Relaxed structures from a DFT study of F on O's site next to Si on Hf's site in HfSiO4 (I41/amd)

They can include metastable forms, forms that only their symmetry keeps from distorting, and reference structures, such as a clean host or a free molecule. Many lattices were held, and may come from another functional. Learned potentials proposed many of the starting structures, and made any amorphous part.

A supercell with the defect (1 F, 15 Hf, 63 O and 17 Si atoms, charge -1), relaxed in r2SCAN:
96
Lattice="-6.5812 -6.5812 -5.9708 -6.5812 6.5812 5.9708 -6.5812 6.5812 -5.9708" pbc="T T T"
O -13.169 0.307 -10.529
Si -13.15 1.648 -9.684
O -14.368 1.661 -8.575
O -11.924 1.666 -8.584
Hf -9.869 1.649 -8.181
O -9.878 -2.848 -7.803
O -9.876 -0.425 -7.786
O -16.469 3.735 -7.799
O -9.879 3.738 -7.792
O -13.161 3.739 -7.139
Si -9.882 -1.641 -6.714
Hf -13.16 1.649 -6.723
Si -16.469 4.949 -6.72
Si -9.873 4.95 -6.711
O -11.075 1.65 -6.272
O -8.649 1.641 -6.334
O -15.242 4.95 -5.661
O -11.099 -1.642 -5.641
O -8.687 -1.634 -5.617
O -17.661 4.927 -5.623
O -8.681 4.917 -5.619
O -11.094 4.95 -5.637
Hf -6.595 5.015 -5.259
Hf -6.609 -1.67 -5.198
Si -9.836 1.65 -5.232
Hf -13.173 4.93 -5.233
O -13.205 0.429 -4.815
O -6.571 0.433 -4.808
O -13.188 2.861 -4.841
O -6.568 2.87 -4.834
O -13.14 7.004 -4.815
O -6.606 -3.6 -4.595
O -9.78 0.427 -4.172
O -9.773 2.872 -4.172
O -9.813 7.021 -4.173
O -16.427 7.005 -4.133
Si -6.566 1.668 -3.753
Hf -9.886 -1.635 -3.729
Si -13.105 1.653 -3.746
Hf -16.482 4.926 -3.734
Hf -9.868 4.933 -3.733
Si -13.139 8.209 -3.73
O -7.819 -1.569 -3.282
O -5.351 -1.575 -3.288
O -11.968 4.886 -3.299
O -7.834 4.866 -3.269
O -5.351 4.874 -3.277
O -14.398 4.965 -3.349
O -11.774 1.669 -2.878
O -14.341 1.729 -2.668
O -7.768 1.657 -2.66
O -5.351 1.66 -2.664
O -14.375 8.186 -2.683
O -11.915 8.178 -2.674
Hf -9.846 1.645 -2.315
Hf -3.293 1.661 -2.263
Si -6.583 -1.622 -2.237
Si -13.209 4.942 -2.245
Si -6.59 4.925 -2.24
Hf -9.846 8.226 -2.235
O -9.908 -0.401 -1.81
O -3.265 -0.409 -1.812
O -9.912 3.685 -1.799
O -9.89 6.134 -1.834
O -13.143 10.176 -1.25
O -6.575 -0.416 -1.15
O -6.584 6.146 -1.163
O -13.148 6.151 -1.172
O -6.582 3.721 -1.139
O -13.378 3.756 -1.144
Si -13.526 1.898 -0.901
Hf -6.547 1.65 -0.749
Si -9.899 4.923 -0.75
Hf -13.143 8.206 -0.747
O -2.114 1.782 -0.398
O -8.603 1.643 -0.331
O -4.497 1.637 -0.328
O -11.068 8.209 -0.335
O -8.655 8.229 -0.334
F -10.949 1.628 -0.233
O -11.108 4.917 0.332
O -8.679 4.936 0.321
Si -3.277 1.671 0.742
Hf -6.595 4.938 0.748
Si -9.86 8.225 0.741
Si -9.718 1.643 0.81
O -6.562 2.849 1.169
O -9.835 2.869 1.833
O -3.284 2.869 1.831
O -9.85 7.017 1.826
O -9.866 9.439 1.817
Hf -9.875 4.95 2.243
O -7.804 4.898 2.628
O -5.38 4.939 2.637
Si -6.596 4.876 3.732
O -6.65 6.001 4.852

A supercell with the defect (1 F, 15 Hf, 63 O and 17 Si atoms, charge -1), relaxed in HSE06:
96
Lattice="-6.5812 -6.5812 -5.9708 -6.5812 6.5812 5.9708 -6.5812 6.5812 -5.9708" pbc="T T T"
O -13.173 0.308 -10.528
Si -13.152 1.648 -9.682
O -14.367 1.66 -8.57
O -11.928 1.666 -8.583
Hf -9.868 1.649 -8.179
O -9.879 -2.845 -7.805
O -9.876 -0.427 -7.787
O -16.468 3.74 -7.801
O -9.876 3.741 -7.792
O -13.159 3.742 -7.136
Si -9.882 -1.641 -6.714
Hf -13.161 1.649 -6.723
Si -16.468 4.951 -6.721
Si -9.872 4.951 -6.711
O -8.652 1.642 -6.336
O -11.073 1.651 -6.277
O -15.244 4.95 -5.659
O -11.095 -1.643 -5.638
O -8.688 -1.635 -5.615
O -17.657 4.931 -5.622
O -8.682 4.922 -5.617
O -11.09 4.95 -5.635
Hf -6.594 5.02 -5.257
Hf -6.608 -1.677 -5.199
Si -9.838 1.651 -5.234
Hf -13.172 4.931 -5.233
O -13.201 0.432 -4.818
O -6.57 0.434 -4.809
O -13.185 2.859 -4.844
O -6.567 2.866 -4.836
O -13.143 7.007 -4.819
O -6.611 -3.604 -4.599
O -9.785 0.43 -4.171
O -9.777 2.87 -4.172
O -9.816 7.024 -4.171
O -16.422 7.009 -4.129
Si -6.566 1.666 -3.754
Hf -9.885 -1.636 -3.73
Si -13.105 1.654 -3.747
Hf -16.481 4.927 -3.733
Hf -9.866 4.935 -3.733
Si -13.141 8.209 -3.73
O -14.395 4.964 -3.351
O -7.815 -1.573 -3.285
O -5.352 -1.582 -3.291
O -11.969 4.891 -3.303
O -7.831 4.868 -3.269
O -5.352 4.878 -3.277
O -11.777 1.67 -2.874
O -14.34 1.727 -2.669
O -7.767 1.657 -2.661
O -5.355 1.659 -2.662
O -14.373 8.185 -2.679
O -11.917 8.179 -2.674
Hf -9.847 1.647 -2.324
Hf -3.296 1.662 -2.262
Si -6.582 -1.623 -2.238
Si -13.207 4.944 -2.246
Si -6.589 4.926 -2.239
Hf -9.848 8.227 -2.234
O -9.907 -0.402 -1.813
O -3.268 -0.411 -1.815
O -9.911 3.688 -1.803
O -9.888 6.131 -1.836
O -13.145 10.171 -1.253
O -6.574 -0.419 -1.15
O -6.583 6.143 -1.16
O -13.148 6.15 -1.172
O -6.58 3.724 -1.137
O -13.369 3.76 -1.144
Si -13.524 1.889 -0.903
Si -9.896 4.921 -0.75
Hf -6.55 1.651 -0.749
Hf -13.143 8.206 -0.747
O -2.122 1.778 -0.403
O -8.608 1.644 -0.333
O -4.499 1.64 -0.329
O -11.065 8.211 -0.338
O -8.659 8.229 -0.335
F -10.952 1.636 -0.217
O -11.102 4.915 0.335
O -8.68 4.934 0.323
Si -3.28 1.671 0.741
Hf -6.593 4.939 0.748
Si -9.862 8.226 0.742
Si -9.716 1.645 0.815
O -6.567 2.847 1.167
O -9.829 2.867 1.84
O -3.283 2.867 1.832
O -9.853 7.02 1.827
O -9.868 9.437 1.82
Hf -9.873 4.95 2.243
O -7.8 4.902 2.626
O -5.381 4.936 2.635
Si -6.594 4.87 3.731
O -6.645 5.99 4.854

A supercell with the defect (1 F, 15 Hf, 63 O and 17 Si atoms, charge -1), relaxed in PBEsol:
96
Lattice="-6.5812 -6.5812 -5.9708 -6.5812 6.5812 5.9708 -6.5812 6.5812 -5.9708" pbc="T T T"
O -13.175 0.306 -10.55
Si -13.154 1.646 -9.685
O -14.372 1.659 -8.57
O -11.925 1.662 -8.581
Hf -9.871 1.649 -8.183
O -9.875 -2.855 -7.809
O -9.877 -0.425 -7.798
O -16.467 3.734 -7.809
O -9.878 3.732 -7.801
O -13.162 3.734 -7.129
Si -9.88 -1.643 -6.715
Hf -13.159 1.648 -6.722
Si -9.875 4.948 -6.713
Si -16.469 4.95 -6.721
O -8.646 1.642 -6.342
O -11.078 1.65 -6.286
O -11.099 -1.645 -5.63
O -8.682 -1.631 -5.61
O -17.666 4.933 -5.618
O -15.242 4.95 -5.649
O -11.097 4.949 -5.628
O -8.68 4.917 -5.611
Hf -6.597 5.001 -5.253
Hf -6.606 -1.676 -5.212
Si -9.838 1.65 -5.234
Hf -13.173 4.931 -5.23
O -13.194 0.429 -4.83
O -6.567 0.429 -4.823
O -13.184 2.864 -4.846
O -6.564 2.869 -4.842
O -13.147 7.007 -4.824
O -6.608 -3.607 -4.617
O -9.784 0.425 -4.163
O -9.779 2.873 -4.164
O -9.825 7.016 -4.155
O -16.427 7.004 -4.127
Si -6.56 1.66 -3.756
Hf -9.885 -1.636 -3.73
Si -13.107 1.652 -3.743
Hf -16.476 4.925 -3.733
Hf -9.872 4.933 -3.733
Si -13.143 8.218 -3.731
O -14.396 4.961 -3.354
O -7.823 -1.574 -3.295
O -5.35 -1.584 -3.3
O -11.962 4.894 -3.314
O -7.833 4.863 -3.284
O -5.349 4.875 -3.292
O -11.782 1.665 -2.847
O -14.353 1.703 -2.671
O -7.768 1.654 -2.656
O -5.346 1.655 -2.654
O -14.379 8.202 -2.67
O -11.917 8.198 -2.663
Hf -9.842 1.647 -2.317
Hf -3.284 1.657 -2.26
Si -6.584 -1.626 -2.24
Si -13.2 4.942 -2.241
Si -6.588 4.925 -2.243
Hf -9.848 8.228 -2.235
O -9.907 -0.397 -1.819
O -3.271 -0.412 -1.826
O -9.91 3.686 -1.813
O -9.887 6.138 -1.842
O -6.583 6.148 -1.157
O -13.144 6.167 -1.171
O -13.145 10.207 -1.219
O -6.576 -0.417 -1.143
O -6.579 3.719 -1.134
O -13.34 3.761 -1.126
Si -13.49 1.821 -0.874
Hf -6.546 1.65 -0.753
Si -9.893 4.924 -0.75
Hf -13.143 8.215 -0.75
O -8.609 1.645 -0.351
O -2.112 1.742 -0.4
O -4.503 1.638 -0.335
O -11.07 8.216 -0.348
O -8.652 8.229 -0.343
F -10.966 1.639 -0.238
O -11.102 4.921 0.344
O -8.671 4.933 0.329
Si -3.28 1.663 0.745
Hf -6.593 4.941 0.747
Si -9.862 8.227 0.741
Si -9.719 1.645 0.808
O -6.568 2.857 1.156
O -9.836 2.872 1.842
O -3.281 2.869 1.838
O -9.856 7.014 1.831
O -9.867 9.443 1.826
Hf -9.877 4.952 2.241
O -7.806 4.909 2.622
O -5.378 4.951 2.637
Si -6.6 4.901 3.738
O -6.665 6.042 4.862

A supercell with the defect (1 F, 15 Hf, 63 O and 17 Si atoms, charge -1), relaxed in RPBE:
96
Lattice="-6.5812 -6.5812 -5.9708 -6.5812 6.5812 5.9708 -6.5812 6.5812 -5.9708" pbc="T T T"
O -13.173 0.311 -10.555
Si -13.15 1.647 -9.691
O -14.373 1.661 -8.584
O -11.92 1.661 -8.593
Hf -9.87 1.649 -8.184
O -9.874 -2.859 -7.798
O -9.879 -0.422 -7.788
O -16.469 3.73 -7.799
O -9.881 3.728 -7.792
O -13.159 3.73 -7.139
Si -9.881 -1.643 -6.714
Hf -13.158 1.648 -6.723
Si -16.469 4.95 -6.721
Si -9.876 4.946 -6.713
O -11.083 1.648 -6.275
O -8.643 1.644 -6.333
O -15.238 4.949 -5.66
O -11.103 -1.644 -5.64
O -8.678 -1.631 -5.621
O -17.669 4.933 -5.628
O -8.676 4.914 -5.622
O -11.101 4.95 -5.638
Hf -6.597 5.006 -5.259
Hf -6.605 -1.679 -5.216
Si -9.838 1.649 -5.234
Hf -13.173 4.93 -5.229
O -13.197 0.426 -4.817
O -6.567 0.426 -4.815
O -13.185 2.866 -4.832
O -6.563 2.875 -4.833
O -13.147 7.004 -4.814
O -6.598 -3.608 -4.619
O -9.784 0.421 -4.173
O -9.782 2.876 -4.173
O -9.821 7.011 -4.165
O -16.426 6.999 -4.136
Si -6.559 1.661 -3.756
Hf -9.886 -1.637 -3.73
Si -13.108 1.65 -3.738
Hf -16.477 4.924 -3.733
Hf -9.873 4.934 -3.732
Si -13.143 8.218 -3.731
O -7.827 -1.575 -3.284
O -5.347 -1.58 -3.29
O -11.959 4.891 -3.304
O -7.837 4.863 -3.275
O -5.347 4.875 -3.283
O -14.399 4.961 -3.343
O -11.787 1.662 -2.841
O -14.354 1.697 -2.672
O -7.77 1.655 -2.665
O -5.342 1.654 -2.664
O -14.382 8.205 -2.679
O -11.913 8.198 -2.673
Hf -9.844 1.646 -2.316
Hf -3.28 1.655 -2.258
Si -6.585 -1.626 -2.24
Si -13.199 4.937 -2.239
Si -6.589 4.925 -2.243
Hf -9.846 8.227 -2.236
O -9.912 -0.394 -1.808
O -3.269 -0.409 -1.815
O -9.916 3.681 -1.8
O -9.888 6.142 -1.832
O -6.578 -0.414 -1.151
O -13.145 6.169 -1.181
O -6.583 6.152 -1.168
O -13.143 10.214 -1.226
O -13.33 3.749 -1.137
O -6.579 3.716 -1.144
Si -13.483 1.811 -0.876
Hf -6.546 1.65 -0.753
Si -9.894 4.923 -0.75
Hf -13.142 8.217 -0.749
O -2.096 1.733 -0.386
O -8.614 1.645 -0.344
O -4.502 1.637 -0.326
O -11.072 8.216 -0.337
O -8.647 8.228 -0.336
F -10.989 1.634 -0.218
O -11.105 4.923 0.335
O -8.667 4.932 0.317
Si -3.274 1.661 0.743
Hf -6.594 4.942 0.748
Si -9.859 8.226 0.741
Si -9.727 1.644 0.807
O -6.566 2.86 1.165
O -9.84 2.875 1.831
O -3.279 2.872 1.826
O -9.851 7.01 1.821
O -9.861 9.445 1.816
Hf -9.878 4.951 2.241
O -7.81 4.909 2.632
O -5.375 4.956 2.646
Si -6.6 4.91 3.739
O -6.664 6.062 4.849
